Relaxed structures: Ca2NiSn2

One point defect at a time was put into Ca2NiSn2: Ni vacancy; Ni-on-Sn antisite (9-fold site). The perfect cell has 30 atoms. Its lattice was held, and the atoms relaxed.

Ca2NiSn2 (C2/m), relaxed in r2SCAN:
{"group": "C2/m", "cell": {"a": 11.145, "b": 4.546, "c": 10.995, "beta": 117.97}, "sites": [["Ca", "4i", 0.0013, 0, 0.3343], ["Ca", "4i", 0.1861, 0, 0.1095], ["Ni", "4i", 0.2212, 0.5, 0.3517], ["Sn", "4i", 0.0123, 0.5, 0.8722], ["Sn", "4i", 0.1638, 0.5, 0.5617]]}

Ca2NiSn2 (C2/m), relaxed in PBEsol:
{"group": "C2/m", "cell": {"a": 11.015, "b": 4.509, "c": 10.886, "beta": 117.85}, "sites": [["Ca", "4i", 0.0002, 0, 0.3342], ["Ca", "4i", 0.1865, 0, 0.1099], ["Ni", "4i", 0.2215, 0.5, 0.3503], ["Sn", "4i", 0.0125, 0.5, 0.8716], ["Sn", "4i", 0.1634, 0.5, 0.5609]]}

A neutral Ni vacancy in Ca2NiSn2 (C2/m), 30-atom cell, relaxed in r2SCAN:
29
Lattice="-5.5725 -6.819 0.003 -5.5725 6.819 0.003 5.152 0 -9.7128" pbc="T T T"
Ca -4.46 0 -8.708
Ca 1.113 -2.282 -8.647
Ca 1.113 2.282 -8.647
Sn -1.181 -4.54 -8.463
Sn -1.199 0 -8.471
Sn -1.181 4.54 -8.463
Ca -2.129 -2.245 -6.489
Ca -7.687 0 -6.462
Ca -2.129 2.245 -6.489
Ni 0.214 0 -6.263
Ni -5.372 -2.24 -6.235
Ni -5.372 2.24 -6.235
Sn -4.518 -4.539 -5.455
Sn -4.466 0 -5.54
Sn -4.518 4.539 -5.455
Sn -1.556 -4.489 -4.285
Sn -1.512 0 -4.25
Sn -1.556 4.489 -4.285
Ni -0.664 -2.277 -3.406
Ni -0.664 2.277 -3.406
Ca 1.687 0 -3.266
Ca -3.894 -2.243 -3.239
Ca -3.894 2.243 -3.239
Sn -4.746 -4.562 -1.249
Sn -4.746 4.562 -1.249
Ca -7.057 -2.314 -1.059
Sn -4.728 0 -1.134
Ca -1.5 0 -1.051
Ca -7.057 2.314 -1.059

A neutral Ni vacancy in Ca2NiSn2 (C2/m), 30-atom cell, relaxed in PBEsol:
29
Lattice="-5.5073 -6.7631 -0.0003 -5.5073 6.7631 -0.0003 5.0859 0 -9.625" pbc="T T T"
Ca 1.087 -2.257 -8.575
Ca -4.417 0 -8.599
Ca 1.087 2.257 -8.575
Sn -1.181 -4.505 -8.382
Sn -1.205 0 -8.409
Sn -1.181 4.505 -8.382
Ca -2.123 -2.234 -6.427
Ca 3.379 0 -6.429
Ca -2.123 2.234 -6.427
Ni -5.294 -2.225 -6.201
Ni 0.219 0 -6.247
Ni -5.294 2.225 -6.201
Sn -4.47 -4.505 -5.407
Sn -4.44 0 -5.429
Sn -4.47 4.505 -5.407
Sn -1.505 -4.497 -4.242
Sn -1.487 0 -4.225
Sn -1.505 4.497 -4.242
Ni -0.664 -2.268 -3.367
Ni -0.664 2.268 -3.367
Ca -3.806 -2.259 -3.207
Ca 1.679 0 -3.235
Ca -3.806 2.259 -3.207
Sn -4.691 -4.535 -1.24
Sn -4.711 0 -1.198
Sn -4.691 4.535 -1.24
Ca -1.496 0 -1.053
Ca -6.988 -2.314 -1.045
Ca -6.988 2.314 -1.045

A neutral Ni-on-Sn antisite (9-fold site) in Ca2NiSn2 (C2/m), 30-atom cell, relaxed in r2SCAN:
30
Lattice="-5.5725 -6.819 0.003 -5.5725 6.819 0.003 5.152 0 -9.7128" pbc="T T T"
Ca -4.44 0 -8.66
Ca 1.042 -2.194 -8.625
Ca 1.042 2.194 -8.625
Sn -1.229 -4.536 -8.456
Ni -0.851 0 -8.51
Sn -1.229 4.536 -8.456
Ca -2.098 -2.15 -6.539
Ca 3.423 0 -6.465
Ca -2.098 2.15 -6.539
Ni 0.14 0 -6.379
Ni -5.339 -2.279 -6.297
Ni -5.339 2.279 -6.297
Sn -4.52 0 -5.473
Sn -4.525 -4.546 -5.435
Sn -4.525 4.546 -5.435
Sn -1.493 -4.518 -4.268
Sn -1.493 4.518 -4.268
Sn -1.448 0 -4.247
Ni -6.222 0 -3.454
Ni -0.649 -2.272 -3.39
Ni -0.649 2.272 -3.39
Ca -3.87 -2.244 -3.236
Ca -9.406 0 -3.208
Ca -3.87 2.244 -3.236
Sn -4.784 -4.547 -1.22
Sn -4.937 0 -1.165
Sn -4.784 4.547 -1.22
Ca -7.1 -2.279 -1.032
Ca -1.543 0 -1.045
Ca -7.1 2.279 -1.032

A neutral Ni-on-Sn antisite (9-fold site) in Ca2NiSn2 (C2/m), 30-atom cell, relaxed in PBEsol:
30
Lattice="-5.5073 -6.7631 -0.0003 -5.5073 6.7631 -0.0003 5.0859 0 -9.625" pbc="T T T"
Ca -4.342 0 -8.591
Ca 1.019 -2.155 -8.542
Ni -0.904 0 -8.463
Ca 1.019 2.155 -8.542
Sn -1.216 -4.513 -8.373
Sn -1.216 4.513 -8.373
Ca -2.087 -2.133 -6.494
Ca -2.087 2.133 -6.494
Ca 3.37 0 -6.399
Ni -5.265 -2.263 -6.254
Ni 0.137 0 -6.346
Ni -5.265 2.263 -6.254
Sn -4.473 -4.515 -5.382
Sn -4.47 0 -5.42
Sn -4.473 4.515 -5.382
Sn -1.479 -4.478 -4.237
Sn -1.433 0 -4.218
Sn -1.479 4.478 -4.237
Ni -6.162 0 -3.418
Ni -0.654 -2.251 -3.346
Ni -0.654 2.251 -3.346
Ca -3.813 -2.23 -3.211
Ca -9.284 0 -3.179
Ca -3.813 2.23 -3.211
Sn -4.723 -4.506 -1.214
Sn -4.879 0 -1.172
Sn -4.723 4.506 -1.214
Ca -7.023 -2.264 -1.02
Ca -1.53 0 -1.039
Ca -7.023 2.264 -1.02
